Relaxed structures from a DFT study of an adatom of S on free-standing monolayer 2H-MoSe2

They can include metastable forms and reference structures, such as a clean host or a free molecule. Learned potentials proposed many of the starting structures, and made any amorphous part.

A slab (Mo36SSe72, charge -2), relaxed in HSE06:
109
Lattice="19.6876 0 0 -9.8438 17.05 0 0 0 19" pbc="T T F"
Se -0.002 1.892 6.642
Se 3.251 1.909 6.778
Se 6.556 1.89 6.753
Se 9.844 1.89 6.753
Se 13.132 1.89 6.753
Se 16.436 1.907 6.777
Se -1.636 4.704 6.776
Se 1.637 4.702 6.778
Se 4.923 4.737 6.751
Se 8.203 4.732 6.753
Se 11.486 4.732 6.753
Se 14.766 4.736 6.751
Se -3.274 7.573 6.754
Se 0 7.56 6.757
Se 3.274 7.573 6.753
Se 6.559 7.579 6.753
Se 9.844 7.578 6.753
Se 13.129 7.579 6.753
Se -4.918 10.421 6.753
Se -1.638 10.417 6.756
Se 1.639 10.417 6.756
Se 4.919 10.421 6.753
Se 8.2 10.422 6.753
Se 11.488 10.422 6.753
Se -6.563 13.27 6.754
Se -3.282 13.264 6.756
Se 0 13.261 6.754
Se 3.282 13.264 6.756
Se 6.563 13.27 6.753
Se 9.844 13.261 6.751
Se -8.228 16.123 6.775
Se -4.937 16.112 6.756
Se -1.644 16.102 6.756
Se 1.644 16.102 6.756
Se 4.937 16.111 6.756
Se 8.228 16.122 6.776
Mo 3.277 0.003 8.411
Mo 16.411 0.002 8.411
Mo 0 0.119 8.419
Mo -1.534 2.781 8.419
Mo 1.53 2.778 8.42
Mo 8.202 2.835 8.401
Mo 11.486 2.835 8.401
Mo 4.939 2.859 8.406
Mo 14.751 2.858 8.406
Mo 0 5.677 8.411
Mo 3.305 5.688 8.406
Mo 6.564 5.684 8.4
Mo 9.844 5.681 8.4
Mo 13.125 5.684 8.4
Mo 16.385 5.686 8.406
Mo -4.915 8.527 8.401
Mo -1.635 8.522 8.405
Mo 1.636 8.522 8.405
Mo 4.916 8.527 8.402
Mo 8.202 8.526 8.4
Mo 11.487 8.526 8.4
Mo -6.558 11.371 8.401
Mo -3.279 11.368 8.403
Mo 0 11.368 8.404
Mo 3.28 11.368 8.403
Mo 6.558 11.371 8.401
Mo 9.844 11.366 8.4
Mo -4.921 14.214 8.405
Mo -1.639 14.208 8.404
Mo 1.639 14.208 8.404
Mo 4.922 14.214 8.405
Mo 8.21 14.188 8.406
Mo 11.477 14.189 8.406
Mo -3.286 17.047 8.405
Mo 0 17.048 8.403
Mo 3.286 17.047 8.405
Se 8.204 4.734 10.049
Se 11.485 4.734 10.049
Se 6.561 7.579 10.049
Se 9.844 7.578 10.047
Se 13.127 7.579 10.049
Se 8.202 10.421 10.049
Se 11.486 10.421 10.049
Se 3.269 1.906 10.058
Se 6.559 1.892 10.056
Se 9.844 1.892 10.05
Se 13.129 1.892 10.056
Se 16.418 1.905 10.058
Se -1.643 4.721 10.059
Se 1.644 4.72 10.059
Se 4.928 4.739 10.057
Se 14.761 4.739 10.057
Se -3.277 7.575 10.055
Se 0 7.564 10.059
Se 3.277 7.576 10.056
Se -4.92 10.42 10.05
Se -1.639 10.418 10.052
Se 1.639 10.418 10.052
Se 4.92 10.42 10.05
Se -6.563 13.266 10.055
Se -3.282 13.263 10.052
Se 0 13.261 10.053
Se 3.282 13.263 10.053
Se 6.562 13.266 10.055
Se 9.844 13.256 10.057
Se -8.217 16.108 10.059
Se -4.933 16.109 10.059
Se -1.643 16.102 10.052
Se 1.643 16.102 10.052
Se 4.933 16.109 10.059
Se 8.218 16.108 10.058
Se -0.003 1.892 10.206
S -0.012 1.882 12.358

A slab (Mo36SSe72, charge +1, net moment 1 μB), relaxed in HSE06:
109
Lattice="19.6876 0 0 -9.8438 17.05 0 0 0 19" pbc="T T F"
Se 0.008 1.908 6.854
Se 3.281 1.894 6.872
Se 6.563 1.895 6.87
Se 9.842 1.893 6.871
Se 13.12 1.894 6.869
Se 16.4 1.914 6.852
Se -1.642 4.735 6.875
Se 1.642 4.743 6.869
Se 4.923 4.736 6.87
Se 8.2 4.734 6.869
Se 11.482 4.738 6.869
Se 14.764 4.74 6.87
Se -3.281 7.581 6.872
Se 0.001 7.578 6.873
Se 3.278 7.577 6.872
Se 6.56 7.577 6.871
Se 9.845 7.574 6.869
Se 13.124 7.577 6.871
Se -4.919 10.418 6.872
Se -1.642 10.418 6.874
Se 1.64 10.421 6.875
Se 4.919 10.414 6.871
Se 8.2 10.414 6.869
Se 11.487 10.416 6.87
Se 9.858 13.246 6.852
Se -6.564 13.26 6.875
Se -3.281 13.262 6.874
Se 0.001 13.26 6.875
Se 3.278 13.259 6.875
Se 6.55 13.25 6.858
Se -8.188 16.102 6.854
Se -4.915 16.101 6.869
Se -1.643 16.1 6.872
Se 1.634 16.103 6.87
Se 4.907 16.098 6.858
Se 8.201 16.101 6.898
Mo 0.041 0.024 8.506
Mo 6.563 0.002 8.523
Mo 16.363 0.033 8.507
Mo 1.636 2.85 8.519
Mo 4.922 2.842 8.521
Mo 8.203 2.841 8.522
Mo 11.483 2.844 8.52
Mo 14.765 2.842 8.518
Mo 18.048 2.828 8.518
Mo -3.284 5.687 8.523
Mo 0.001 5.682 8.523
Mo 3.283 5.682 8.523
Mo 6.563 5.684 8.522
Mo 9.84 5.681 8.521
Mo 13.124 5.682 8.522
Mo -1.64 8.523 8.525
Mo 1.641 8.526 8.525
Mo 4.918 8.522 8.523
Mo 8.205 8.522 8.52
Mo 11.484 8.524 8.522
Mo 14.763 8.524 8.524
Mo -6.56 11.362 8.523
Mo -3.282 11.368 8.525
Mo -0.003 11.365 8.526
Mo 3.284 11.365 8.525
Mo 6.558 11.366 8.519
Mo 9.843 11.366 8.518
Mo -4.922 14.21 8.523
Mo -1.639 14.207 8.525
Mo 1.641 14.212 8.525
Mo 4.924 14.209 8.523
Mo 8.21 14.153 8.507
Mo 11.474 14.215 8.519
Mo -6.558 17.041 8.519
Mo -0.004 17.048 8.523
Mo 3.278 17.045 8.519
Se 8.195 16.096 10.074
Se 0.008 1.896 10.175
Se 3.28 1.893 10.168
Se 6.562 1.896 10.174
Se 9.844 1.895 10.173
Se 13.121 1.894 10.17
Se 16.399 1.901 10.177
Se -1.642 4.728 10.169
Se 1.642 4.739 10.175
Se 4.924 4.735 10.174
Se 8.201 4.734 10.174
Se 11.482 4.737 10.173
Se 14.764 4.736 10.172
Se -3.282 7.579 10.177
Se 0.001 7.576 10.176
Se 3.28 7.575 10.176
Se 6.562 7.577 10.173
Se 9.844 7.575 10.173
Se 13.122 7.576 10.175
Se -4.921 10.418 10.177
Se -1.643 10.418 10.177
Se 1.641 10.42 10.177
Se 4.924 10.415 10.175
Se 8.201 10.415 10.171
Se 11.483 10.418 10.172
Se -6.57 13.263 10.17
Se -3.283 13.263 10.176
Se 0.001 13.261 10.177
Se 3.283 13.262 10.176
Se 6.564 13.254 10.176
Se 9.846 13.251 10.177
Se -8.199 16.109 10.175
Se -4.918 16.103 10.175
Se -1.643 16.102 10.176
Se 1.638 16.106 10.176
Se 4.918 16.108 10.176
S 8.179 16.083 12.148

A slab (Mo36SSe72, charge -1, net moment 1 μB), relaxed in HSE06:
109
Lattice="19.6876 0 0 -9.8438 17.05 0 0 0 19" pbc="T T F"
Se 0.002 1.893 6.754
Se 3.276 1.895 6.793
Se 6.561 1.892 6.792
Se 9.844 1.892 6.793
Se 13.126 1.892 6.792
Se 16.412 1.897 6.794
Se -1.64 4.73 6.794
Se 1.638 4.731 6.793
Se 4.921 4.735 6.791
Se 8.202 4.734 6.792
Se 11.484 4.734 6.792
Se 14.766 4.736 6.791
Se -3.279 7.578 6.792
Se -0.001 7.572 6.794
Se 3.278 7.577 6.793
Se 6.56 7.578 6.792
Se 9.844 7.578 6.792
Se 13.126 7.578 6.792
Se -4.92 10.421 6.793
Se -1.64 10.419 6.794
Se 1.639 10.42 6.794
Se 4.92 10.421 6.793
Se 8.202 10.421 6.792
Se 11.486 10.421 6.792
Se -6.561 13.264 6.793
Se -3.281 13.262 6.794
Se 0 13.261 6.795
Se 3.28 13.262 6.794
Se 6.561 13.264 6.792
Se 9.844 13.262 6.791
Se -8.206 16.106 6.793
Se -4.926 16.105 6.794
Se -1.641 16.102 6.794
Se 1.641 16.102 6.794
Se 4.926 16.106 6.794
Se 8.206 16.107 6.793
Mo 0 0.028 8.439
Mo 3.279 0.001 8.443
Mo 9.844 -0.001 8.444
Mo 13.125 -0.002 8.444
Mo 16.409 0.002 8.443
Mo -1.611 2.825 8.44
Mo 1.615 2.827 8.44
Mo 4.927 2.846 8.441
Mo 8.202 2.839 8.442
Mo 11.485 2.839 8.442
Mo 14.759 2.847 8.442
Mo 0 5.68 8.443
Mo 3.287 5.685 8.441
Mo 6.562 5.683 8.44
Mo 9.843 5.682 8.441
Mo 13.124 5.684 8.44
Mo 16.398 5.686 8.442
Mo -4.92 8.526 8.442
Mo -1.639 8.525 8.444
Mo 1.638 8.525 8.444
Mo 4.919 8.526 8.442
Mo 8.202 8.525 8.44
Mo 11.485 8.526 8.441
Mo -6.561 11.368 8.442
Mo -3.28 11.367 8.444
Mo 0 11.367 8.444
Mo 3.28 11.367 8.443
Mo 6.561 11.368 8.441
Mo 9.844 11.367 8.44
Mo -4.921 14.21 8.444
Mo -1.64 14.208 8.444
Mo 1.64 14.208 8.444
Mo 4.921 14.21 8.443
Mo 8.204 14.203 8.441
Mo 11.484 14.202 8.441
Mo -3.282 17.048 8.444
Se 0.003 1.893 10.122
Se 3.278 1.897 10.096
Se 6.56 1.893 10.093
Se 9.844 1.894 10.091
Se 13.127 1.894 10.093
Se 16.409 1.898 10.096
Se -1.642 4.732 10.096
Se 1.641 4.732 10.096
Se 4.922 4.736 10.092
Se 8.202 4.736 10.09
Se 11.485 4.736 10.09
Se 14.764 4.737 10.092
Se -3.28 7.576 10.093
Se 0 7.571 10.094
Se 3.279 7.576 10.093
Se 6.562 7.577 10.09
Se 9.843 7.578 10.089
Se 13.125 7.578 10.09
Se -4.922 10.42 10.092
Se -1.64 10.419 10.094
Se 1.64 10.419 10.094
Se 4.922 10.419 10.091
Se 8.203 10.42 10.09
Se 11.484 10.42 10.09
Se -6.563 13.263 10.093
Se -3.282 13.262 10.094
Se 0 13.261 10.094
Se 3.281 13.262 10.094
Se 6.563 13.264 10.092
Se 9.844 13.261 10.091
Se -8.207 16.104 10.096
Se -4.928 16.106 10.094
Se -1.642 16.102 10.094
Se 1.641 16.102 10.094
Se 4.928 16.107 10.094
Se 8.207 16.104 10.096
S 0.019 1.888 12.246

A slab (Mo36SSe72, charge -1, net moment 1 μB), relaxed in HSE06:
109
Lattice="19.6876 0 0 -9.8438 17.05 0 0 0 19" pbc="T T F"
Se 0.048 1.868 6.799
Se 3.303 1.886 6.811
Se 6.568 1.89 6.819
Se 9.839 1.892 6.819
Se 13.111 1.893 6.809
Se 16.411 1.922 6.84
Se -1.663 4.72 6.841
Se 1.634 4.739 6.814
Se 4.917 4.733 6.82
Se 8.197 4.737 6.818
Se 11.473 4.737 6.819
Se 14.747 4.748 6.815
Se -3.286 7.594 6.809
Se -0.009 7.569 6.823
Se 3.274 7.578 6.821
Se 6.557 7.58 6.819
Se 9.839 7.582 6.818
Se 13.12 7.59 6.819
Se -4.921 10.427 6.819
Se -1.641 10.422 6.823
Se 1.637 10.42 6.822
Se 4.918 10.423 6.82
Se 8.2 10.425 6.819
Se 11.482 10.427 6.818
Se -6.555 13.261 6.819
Se -3.278 13.263 6.821
Se 0 13.262 6.822
Se 3.281 13.266 6.822
Se 6.561 13.269 6.821
Se 9.845 13.269 6.82
Se -8.184 16.09 6.811
Se -4.916 16.101 6.822
Se -1.639 16.101 6.821
Se 1.64 16.104 6.823
Se 4.927 16.116 6.823
Se 8.199 16.109 6.814
Mo 6.567 -0.001 8.472
Mo 9.841 0 8.471
Mo 13.122 0.007 8.47
Mo 16.413 0.007 8.47
Mo -1.558 2.794 8.477
Mo 1.677 2.84 8.462
Mo 4.931 2.835 8.468
Mo 8.201 2.841 8.469
Mo 11.477 2.836 8.468
Mo 14.711 2.867 8.467
Mo -0.002 5.677 8.47
Mo 3.274 5.681 8.467
Mo 6.557 5.685 8.467
Mo 9.834 5.687 8.467
Mo 13.109 5.695 8.465
Mo 16.357 5.722 8.467
Mo -4.92 8.537 8.468
Mo -1.647 8.527 8.471
Mo 1.635 8.525 8.47
Mo 4.917 8.527 8.468
Mo 8.198 8.529 8.467
Mo 11.478 8.534 8.467
Mo -6.562 11.371 8.469
Mo -3.281 11.372 8.471
Mo 0 11.369 8.472
Mo 3.279 11.369 8.47
Mo 6.559 11.372 8.468
Mo 9.841 11.372 8.467
Mo -8.192 14.206 8.469
Mo -4.917 14.208 8.472
Mo -1.639 14.209 8.472
Mo 1.639 14.209 8.471
Mo 4.92 14.215 8.47
Mo 8.203 14.217 8.468
Mo -9.823 17.021 8.462
Mo -6.555 17.047 8.47
Se 0.05 1.867 10.104
Se 3.298 1.893 10.124
Se 6.567 1.893 10.121
Se 9.84 1.895 10.119
Se 13.112 1.896 10.128
Se 16.398 1.921 10.109
Se -1.667 4.731 10.108
Se 1.639 4.732 10.121
Se 4.918 4.735 10.116
Se 8.197 4.738 10.117
Se 11.474 4.739 10.115
Se 14.744 4.75 10.118
Se -3.288 7.592 10.129
Se -0.007 7.568 10.119
Se 3.276 7.576 10.117
Se 6.558 7.58 10.116
Se 9.839 7.582 10.115
Se 13.118 7.588 10.115
Se -4.923 10.425 10.12
Se -1.641 10.42 10.12
Se 1.638 10.418 10.12
Se 4.919 10.422 10.118
Se 8.2 10.425 10.116
Se 11.481 10.425 10.117
Se -6.558 13.26 10.122
Se -3.279 13.262 10.123
Se 0.001 13.262 10.122
Se 3.282 13.266 10.12
Se 6.562 13.268 10.117
Se 9.844 13.266 10.116
Se -8.192 16.091 10.125
Se -4.918 16.102 10.122
Se -1.639 16.102 10.123
Se 1.641 16.105 10.119
Se 4.928 16.116 10.118
Se 8.207 16.107 10.121
S 0.171 1.798 12.201

A slab (Mo36SSe72), relaxed in HSE06:
109
Lattice="19.6876 0 0 -9.8438 17.05 0 0 0 19" pbc="T T F"
Se 3.3 1.889 6.849
Se 16.394 1.888 6.85
Se -1.642 4.75 6.849
Se -8.189 16.089 6.849
Se 8.196 16.089 6.85
Se 0.003 1.893 6.89
Se 6.572 1.89 6.861
Se 9.848 1.891 6.864
Se 13.124 1.89 6.863
Se 1.649 4.749 6.85
Se 4.926 4.734 6.863
Se 8.208 4.733 6.862
Se 11.489 4.733 6.862
Se 14.77 4.733 6.864
Se -3.278 7.58 6.863
Se 0.004 7.576 6.867
Se 3.286 7.58 6.862
Se 6.567 7.576 6.861
Se 9.849 7.575 6.862
Se 13.13 7.575 6.862
Se -4.916 10.417 6.864
Se -1.636 10.418 6.866
Se 1.644 10.418 6.866
Se 4.925 10.418 6.864
Se 8.207 10.416 6.861
Se 11.489 10.416 6.861
Se -6.554 13.255 6.862
Se -3.276 13.258 6.865
Se 0.004 13.258 6.867
Se 3.284 13.259 6.866
Se 6.563 13.255 6.862
Se 9.848 13.258 6.863
Se -4.917 16.1 6.866
Se -1.636 16.099 6.865
Se 1.644 16.099 6.866
Se 4.925 16.1 6.867
Mo 3.279 0.001 8.51
Mo 6.568 -0.001 8.514
Mo 13.127 -0.001 8.515
Mo 16.416 0.001 8.511
Mo 4.929 2.834 8.51
Mo 8.208 2.84 8.513
Mo 11.488 2.84 8.514
Mo 14.767 2.834 8.512
Mo 1.684 2.863 8.501
Mo 18.009 2.863 8.5
Mo -3.274 5.686 8.512
Mo 0.004 5.674 8.512
Mo 3.283 5.686 8.511
Mo 6.568 5.681 8.511
Mo 9.848 5.68 8.512
Mo 13.128 5.681 8.512
Mo -4.918 8.523 8.514
Mo -1.638 8.523 8.515
Mo 1.647 8.523 8.515
Mo 4.927 8.523 8.513
Mo 8.208 8.522 8.512
Mo 11.489 8.522 8.512
Mo -6.558 11.363 8.513
Mo -3.276 11.364 8.516
Mo 0.004 11.364 8.517
Mo 3.285 11.364 8.516
Mo 6.567 11.363 8.513
Mo 9.848 11.362 8.511
Mo -8.193 14.206 8.51
Mo -4.918 14.204 8.514
Mo -1.637 14.206 8.516
Mo 1.645 14.206 8.517
Mo 4.926 14.204 8.515
Mo 8.201 14.206 8.51
Mo 0.004 17.047 8.516
Mo 9.848 17.001 8.501
Se 0.001 1.893 10.071
Se 3.292 1.895 10.165
Se 6.569 1.892 10.164
Se 9.848 1.893 10.164
Se 13.127 1.892 10.165
Se 16.405 1.896 10.166
Se -1.643 4.736 10.166
Se 1.651 4.738 10.166
Se 4.927 4.734 10.159
Se 8.207 4.734 10.162
Se 11.488 4.734 10.163
Se 14.769 4.734 10.161
Se -3.279 7.577 10.166
Se 0.004 7.571 10.162
Se 3.288 7.577 10.164
Se 6.568 7.575 10.162
Se 9.848 7.575 10.162
Se 13.128 7.575 10.163
Se -4.918 10.417 10.164
Se -1.637 10.417 10.167
Se 1.645 10.416 10.167
Se 4.927 10.416 10.164
Se 8.209 10.416 10.162
Se 11.488 10.416 10.162
Se -6.557 13.256 10.164
Se -3.278 13.259 10.166
Se 0.004 13.259 10.166
Se 3.286 13.258 10.167
Se 6.567 13.256 10.164
Se 9.848 13.258 10.159
Se -8.199 16.093 10.165
Se -4.922 16.103 10.161
Se -1.637 16.1 10.166
Se 1.645 16.1 10.167
Se 4.93 16.102 10.162
Se 8.207 16.092 10.165
S -0.005 1.897 12.151

A slab (Mo36SSe72, charge -2), relaxed in HSE06:
109
Lattice="19.6876 0 0 -9.8438 17.05 0 0 0 19" pbc="T T F"
Se 0.008 1.89 6.642
Se 4.925 4.733 6.749
Se 11.489 4.73 6.75
Se 14.769 4.734 6.749
Se 9.848 7.575 6.75
Se 13.133 7.577 6.75
Se 9.848 13.259 6.749
Se 3.255 1.904 6.776
Se 6.558 1.888 6.751
Se 9.847 1.888 6.75
Se 13.136 1.888 6.75
Se 16.442 1.906 6.777
Se -1.633 4.699 6.777
Se 1.64 4.701 6.775
Se 8.206 4.73 6.75
Se -3.27 7.571 6.75
Se 0.003 7.557 6.755
Se 3.278 7.57 6.752
Se 6.562 7.576 6.75
Se -4.915 10.419 6.75
Se -1.635 10.415 6.753
Se 1.642 10.414 6.753
Se 4.923 10.419 6.751
Se 8.204 10.42 6.75
Se 11.491 10.42 6.75
Se -6.559 13.268 6.751
Se -3.279 13.262 6.753
Se 0.004 13.259 6.752
Se 3.287 13.262 6.753
Se 6.567 13.268 6.752
Se -8.224 16.12 6.776
Se -4.933 16.109 6.755
Se -1.64 16.1 6.753
Se 1.648 16.1 6.753
Se 4.941 16.11 6.755
Se 8.233 16.121 6.775
Mo 3.282 0 8.41
Mo 16.415 0 8.41
Mo 0.004 0.118 8.419
Mo -1.525 2.774 8.42
Mo 1.541 2.779 8.419
Mo 8.206 2.833 8.399
Mo 11.49 2.832 8.399
Mo 4.94 2.855 8.405
Mo 14.752 2.857 8.404
Mo 0.004 5.675 8.41
Mo 3.306 5.684 8.404
Mo 6.567 5.681 8.398
Mo 9.847 5.679 8.397
Mo 13.127 5.682 8.398
Mo 16.386 5.687 8.404
Mo -4.911 8.525 8.399
Mo -1.632 8.52 8.403
Mo 1.639 8.52 8.403
Mo 4.92 8.524 8.399
Mo 8.205 8.524 8.397
Mo 11.49 8.524 8.397
Mo -6.554 11.369 8.399
Mo -3.276 11.365 8.4
Mo 0.004 11.365 8.401
Mo 3.283 11.365 8.4
Mo 6.562 11.369 8.399
Mo 9.848 11.364 8.398
Mo -4.918 14.212 8.403
Mo -1.635 14.205 8.401
Mo 1.644 14.205 8.401
Mo 4.926 14.212 8.403
Mo 8.215 14.186 8.405
Mo 11.482 14.186 8.405
Mo -3.282 17.045 8.403
Mo 0.004 17.046 8.4
Mo 3.29 17.045 8.403
Se 9.848 1.89 10.048
Se 8.207 4.732 10.046
Se 11.488 4.732 10.046
Se 6.565 7.576 10.046
Se 9.848 7.575 10.044
Se 13.131 7.577 10.046
Se -4.916 10.418 10.048
Se -1.635 10.416 10.05
Se 1.643 10.415 10.05
Se 4.924 10.418 10.048
Se 8.205 10.418 10.046
Se 11.49 10.418 10.046
Se -3.277 13.261 10.05
Se 3.286 13.261 10.05
Se -1.638 16.099 10.05
Se 1.646 16.099 10.05
Se 3.274 1.902 10.058
Se 6.563 1.89 10.054
Se 13.132 1.889 10.054
Se 16.422 1.904 10.056
Se -1.641 4.718 10.056
Se 1.647 4.719 10.058
Se 4.931 4.736 10.055
Se 14.763 4.737 10.055
Se -3.273 7.574 10.054
Se 0.003 7.563 10.057
Se 3.281 7.573 10.053
Se -6.558 13.263 10.054
Se 0.004 13.258 10.05
Se 6.566 13.263 10.053
Se 9.848 13.253 10.055
Se -8.214 16.105 10.058
Se -4.928 16.106 10.057
Se 4.936 16.107 10.057
Se 8.221 16.105 10.058
Se 0.008 1.89 10.206
S 0.017 1.885 12.358

A slab (Mo36SSe72), relaxed in rev-vdW-DF2:
109
Lattice="19.8217 0 0 -9.9108 17.1661 0 0 0 19" pbc="T T F"
Se 0.006 1.925 6.82
Se 3.305 1.908 6.839
Se 6.608 1.907 6.838
Se 9.91 1.907 6.838
Se 13.213 1.908 6.839
Se 16.513 1.925 6.82
Se -1.652 4.77 6.843
Se 1.653 4.774 6.838
Se 4.956 4.769 6.838
Se 8.259 4.768 6.839
Se 11.562 4.769 6.838
Se 14.865 4.774 6.838
Se -3.303 7.631 6.842
Se -0.001 7.631 6.843
Se 3.302 7.63 6.841
Se 6.607 7.628 6.838
Se 9.912 7.628 6.838
Se 13.216 7.63 6.841
Se -4.954 10.49 6.843
Se -1.652 10.49 6.845
Se 1.65 10.49 6.842
Se 4.951 10.486 6.838
Se 8.259 10.489 6.839
Se 11.568 10.486 6.838
Se 6.595 13.338 6.819
Se 9.924 13.338 6.82
Se -6.606 13.351 6.843
Se -3.303 13.35 6.843
Se -0.001 13.35 6.843
Se 3.302 13.351 6.843
Se -8.241 16.208 6.82
Se -4.949 16.211 6.838
Se -1.652 16.211 6.841
Se 1.646 16.21 6.838
Se 4.937 16.208 6.82
Se 8.259 16.212 6.865
Mo 0.048 0.027 8.492
Mo 6.608 0.001 8.512
Mo 9.91 0.001 8.512
Mo 16.471 0.027 8.492
Mo 1.649 2.867 8.508
Mo 4.957 2.862 8.51
Mo 8.259 2.861 8.511
Mo 11.561 2.862 8.51
Mo 14.87 2.867 8.508
Mo 18.17 2.852 8.507
Mo -3.306 5.723 8.514
Mo 0.002 5.723 8.514
Mo 3.305 5.722 8.512
Mo 6.607 5.722 8.511
Mo 9.911 5.722 8.511
Mo 13.214 5.722 8.512
Mo -4.955 8.583 8.515
Mo -1.652 8.582 8.517
Mo 1.651 8.583 8.515
Mo 4.956 8.582 8.512
Mo 8.259 8.581 8.51
Mo 11.563 8.582 8.512
Mo -6.608 11.442 8.514
Mo -3.304 11.444 8.516
Mo 0.001 11.444 8.516
Mo 3.304 11.442 8.514
Mo 6.6 11.444 8.507
Mo 9.918 11.444 8.507
Mo -4.954 14.307 8.514
Mo -1.652 14.304 8.515
Mo 1.65 14.307 8.514
Mo 4.963 14.309 8.506
Mo 8.259 14.25 8.492
Mo 11.555 14.31 8.507
Mo -6.604 17.16 8.508
Mo 3.3 17.16 8.507
Se 8.259 16.212 10.075
Se 0.007 1.909 10.185
Se 3.304 1.907 10.179
Se 6.607 1.908 10.184
Se 9.911 1.908 10.184
Se 13.215 1.907 10.179
Se 16.512 1.909 10.184
Se -1.652 4.761 10.182
Se 1.654 4.769 10.186
Se 4.956 4.768 10.184
Se 8.259 4.768 10.183
Se 11.562 4.768 10.184
Se 14.864 4.769 10.186
Se -3.304 7.628 10.189
Se 0 7.628 10.189
Se 3.305 7.629 10.186
Se 6.608 7.629 10.184
Se 9.91 7.629 10.184
Se 13.214 7.629 10.186
Se -4.957 10.491 10.189
Se -1.652 10.49 10.189
Se 1.653 10.491 10.189
Se 4.956 10.488 10.185
Se 8.259 10.491 10.178
Se 11.563 10.488 10.186
Se 6.609 13.345 10.184
Se 9.909 13.345 10.184
Se -6.613 13.355 10.182
Se -3.305 13.352 10.189
Se 0.001 13.352 10.188
Se 3.31 13.355 10.181
Se -8.255 16.217 10.185
Se -4.954 16.213 10.186
Se -1.652 16.214 10.186
Se 1.65 16.213 10.186
Se 4.951 16.217 10.184
S 8.259 16.21 12.181

A slab (Mo36SSe72, charge -1, net moment 1 μB), relaxed in rev-vdW-DF2:
109
Lattice="19.8217 0 0 -9.9108 17.1661 0 0 0 19" pbc="T T F"
Se 0.005 1.904 6.727
Se 3.307 1.904 6.756
Se 6.612 1.901 6.761
Se 9.915 1.903 6.763
Se 13.219 1.902 6.761
Se 16.524 1.905 6.756
Se -1.649 4.764 6.757
Se 1.654 4.765 6.755
Se 4.958 4.765 6.76
Se 8.262 4.765 6.761
Se 11.567 4.765 6.761
Se 14.871 4.766 6.76
Se -3.297 7.629 6.76
Se 0.003 7.623 6.763
Se 3.304 7.629 6.761
Se 6.609 7.627 6.761
Se 9.915 7.627 6.762
Se 13.219 7.628 6.761
Se -4.949 10.49 6.763
Se -1.647 10.49 6.764
Se 1.654 10.489 6.763
Se 4.957 10.489 6.763
Se 8.262 10.489 6.761
Se 11.567 10.489 6.761
Se -3.298 13.349 6.764
Se 0.004 13.349 6.764
Se 3.306 13.349 6.763
Se -6.6 13.351 6.761
Se 6.608 13.351 6.761
Se 9.915 13.35 6.76
Se -8.255 16.211 6.756
Se -4.955 16.212 6.764
Se -1.647 16.208 6.764
Se 1.655 16.209 6.763
Se 4.962 16.212 6.763
Se 8.263 16.211 6.756
Mo 0.005 0.014 8.423
Mo 3.303 0 8.432
Mo 16.527 0 8.431
Mo -1.632 2.848 8.423
Mo 1.642 2.85 8.422
Mo 4.964 2.859 8.431
Mo 8.262 2.857 8.434
Mo 11.568 2.857 8.433
Mo 14.866 2.86 8.431
Mo -3.304 5.724 8.431
Mo 0.003 5.714 8.432
Mo 3.31 5.722 8.431
Mo 6.61 5.719 8.432
Mo 9.914 5.719 8.433
Mo 13.218 5.72 8.432
Mo -4.95 8.581 8.433
Mo -1.646 8.582 8.435
Mo 1.653 8.582 8.435
Mo 4.957 8.581 8.434
Mo 8.262 8.581 8.433
Mo 11.567 8.581 8.433
Mo -6.602 11.443 8.434
Mo -3.298 11.443 8.436
Mo 0.004 11.443 8.437
Mo 3.306 11.443 8.436
Mo 6.61 11.443 8.434
Mo 9.915 11.442 8.432
Mo -8.254 14.299 8.432
Mo -4.949 14.304 8.436
Mo -1.647 14.302 8.437
Mo 1.655 14.302 8.436
Mo 4.957 14.304 8.435
Mo 8.262 14.299 8.431
Mo -3.3 17.162 8.435
Mo 0.004 17.162 8.436
Mo 3.308 17.162 8.435
Se 0.007 1.903 10.113
Se 3.303 1.909 10.108
Se 6.609 1.904 10.107
Se 9.915 1.905 10.106
Se 13.221 1.904 10.106
Se 16.526 1.908 10.108
Se -1.65 4.76 10.108
Se 1.656 4.76 10.107
Se 4.957 4.765 10.104
Se 8.261 4.766 10.105
Se 11.568 4.766 10.105
Se 14.871 4.765 10.104
Se -3.297 7.626 10.107
Se 0.004 7.618 10.106
Se 3.305 7.625 10.107
Se 6.61 7.626 10.106
Se 9.915 7.627 10.104
Se 13.218 7.626 10.105
Se -4.952 10.488 10.106
Se -1.647 10.488 10.109
Se 1.655 10.488 10.109
Se 4.959 10.488 10.106
Se 8.264 10.489 10.106
Se 11.565 10.489 10.106
Se -3.299 13.35 10.109
Se 0.004 13.349 10.109
Se 3.307 13.35 10.109
Se -6.604 13.352 10.107
Se 6.611 13.352 10.106
Se 9.915 13.351 10.104
Se -8.261 16.212 10.108
Se -4.959 16.215 10.107
Se -1.648 16.21 10.109
Se 1.657 16.21 10.109
Se 4.967 16.215 10.106
Se 8.268 16.212 10.108
S 0.017 1.898 12.273
